Relaxed surfaces of Pa3Ru7P4 (C2/m)

Miller indices refer to the conventional cell with roughly a = 15.1 Å, b = 4.0 Å, c = 9.1 Å, beta = 125.0°. A slab's termination, or an adsorbate's site, needn't be the most stable one. Unless it was free, the lattice is the bulk crystal's, which may come from another functional.

A (112) slab (20 P, 15 Pa and 35 Ru atoms), relaxed in r2SCAN:
70
Lattice="7.7778 0 0 3.0257 11.6485 0 0 0 26.3189" pbc="T T F"
P 4.258 8.397 7.733
P 8.128 7.143 8.018
Ru 8.8 4.884 8.111
Pa 2.095 1.756 8.3
Ru 6.478 8.866 8.282
Pa 9.481 9.778 8.343
Ru 4.276 0.04 8.391
Ru 6.979 0.941 8.395
Ru 4.513 10.662 8.393
Ru 4.876 2.755 8.539
Pa 5.61 5.935 8.485
P 7.191 3.28 8.689
Ru 2.55 7.202 8.748
P 3.24 4.484 8.761
P 7.267 10.116 10.228
P 3.255 11.44 10.182
Ru 7.871 7.747 10.309
Ru 2.538 0.214 10.628
Pa 5.433 1.12 10.672
Ru 8.272 2.105 10.678
Ru 3.204 3.013 10.702
Ru 6.021 3.975 10.746
Pa 8.821 4.94 10.662
Pa 4.762 8.892 10.701
Ru 3.969 5.851 10.763
P 2.289 7.579 11.238
Ru 9.404 10.065 11.204
P 6.256 6.289 11.308
P 3.188 1.43 12.624
P 7.012 2.731 12.63
Ru 6.901 10.614 12.715
Ru 1.525 3.183 13.053
Pa 4.392 4.055 13.123
Ru 7.246 5.056 13.129
Pa 0.723 0.158 13.159
Ru 2.236 5.983 13.159
Ru 5.004 6.91 13.19
Pa 7.857 7.91 13.196
Ru 2.947 8.783 13.266
Ru 5.349 1.351 13.603
P 5.238 9.234 13.689
P 9.062 10.535 13.695
P 5.994 5.676 15.011
Ru 2.846 1.9 15.115
P 2.183 4.386 15.081
Pa 7.488 3.073 15.618
Ru 8.281 6.115 15.556
Ru 6.229 7.991 15.573
Ru 9.045 8.952 15.617
Ru 3.977 9.86 15.641
Pa 6.817 10.845 15.647
Ru 6.686 0.103 15.691
Pa 3.429 7.025 15.657
Ru 4.379 4.218 16.01
P 1.218 0.525 16.137
P 4.983 1.85 16.091
Ru 1.922 4.764 17.571
P 9.01 7.481 17.558
P 5.059 8.686 17.63
Pa 6.64 6.03 17.834
Ru 7.374 9.211 17.78
Ru 4.948 0.277 17.927
Ru 7.737 1.304 17.926
Ru 5.271 11.025 17.924
Pa 2.769 2.187 17.976
Ru 5.772 3.099 18.037
Pa 10.154 10.21 18.019
Ru 3.45 7.081 18.208
P 4.122 4.822 18.301
P 7.992 3.568 18.586

A (001) slab (8 P, 6 Pa and 14 Ru atoms), relaxed in r2SCAN with the first 9 atoms held:
28
Lattice="3.9583 0 0 -1.9791 7.5218 0 0 0 29.5185" pbc="T T F"
Ru 0 5.468 12.423
Pa 1.979 0.878 13.107
P 1.979 6.228 13.511
Ru 1.979 3.857 13.57
P 0 2.666 14.352
Ru 0 0.423 15.167
Pa 0 5.212 15.572
Ru 1.979 2.479 15.976
P 1.979 0.236 16.791
Ru 0 5.501 8.23
Pa 1.979 7.113 8.254
Ru 1.979 3.579 8.402
P 0 2.361 9.297
Ru 1.979 1.252 9.999
P 0 6.491 10.357
Pa 1.979 4.246 10.625
Ru 1.979 7.272 11.304
Ru 0 2.543 11.828
P 1.979 4.219 17.646
Ru 1.979 6.596 17.613
Pa 0 2.039 18.031
Ru 0 5.018 18.744
Ru 1.979 0.266 19.273
Ru 1.979 3.221 19.838
Pa 1.979 6.173 20.562
P 0 3.878 20.812
Ru 0 1.517 20.875
P 1.979 0.495 21.633

A (100) slab (8 P, 6 Pa and 14 Ru atoms), relaxed in r2SCAN:
28
Lattice="3.9583 0 0 0 9.0648 0 0 0 26.5922" pbc="T T F"
P 3.806 3.077 7.792
Pa 3.826 0.221 8.169
Ru 1.839 2.153 8.313
Ru 0.77 5.149 8.366
P 1.883 7.261 8.773
Pa 2.231 4.679 10.085
Ru 1.916 0.151 10.229
Ru 3.844 7.174 10.188
Ru 3.845 2.189 10.251
P 1.881 2.257 11.609
P 3.92 5.861 12.218
Ru 1.918 7.139 12.226
Pa 3.899 0.199 12.335
Ru 0.009 3.5 12.674
Ru 1.988 1.629 13.898
Pa 1.919 4.93 14.237
Ru 3.897 7.055 14.346
P 1.941 8.333 14.354
P 3.86 2.872 14.964
Ru 1.866 2.94 16.321
Ru 3.895 4.977 16.343
Ru 1.865 7.02 16.384
Pa 0.252 0.45 16.488
P 3.863 6.933 17.799
Ru 2.749 9.044 18.206
Ru 3.818 2.976 18.259
Pa 1.847 4.908 18.404
P 1.827 2.052 18.78

A (20-1) slab (8 P, 6 Pa and 14 Ru atoms), relaxed in r2SCAN with the first 10 atoms held:
28
Lattice="3.9583 0 0 1.9791 7.7682 0 0 0 28.6661" pbc="T T F"
Ru 1.979 5.319 12.351
P 1.979 7.736 12.686
Pa 1.979 2.237 13.043
P 3.958 4.506 13.4
Ru 3.958 6.923 13.735
Ru 3.958 0.728 14.931
Pa 1.979 5.537 15.354
Ru 3.958 3.436 15.532
P 1.979 1.829 15.836
Ru 3.958 7.239 16.634
Ru 3.958 6.342 8.002
Pa 3.958 3.34 8.26
P 1.979 7.547 8.426
Ru 1.979 1.39 8.475
Ru 1.979 4.928 9.461
P 1.979 2.691 10.331
Ru 3.958 1.051 10.549
Pa 3.958 6.727 10.622
Ru 3.958 3.764 11.164
P 3.958 4.857 17.405
Ru 1.979 3.275 17.69
Pa 3.958 1.239 17.999
Ru 1.979 5.967 18.249
Ru 3.958 7.361 19.632
P 1.979 2.542 20.066
Pa 3.958 4.592 20.129
Ru 3.958 1.362 20.581
P 1.979 6.736 20.556
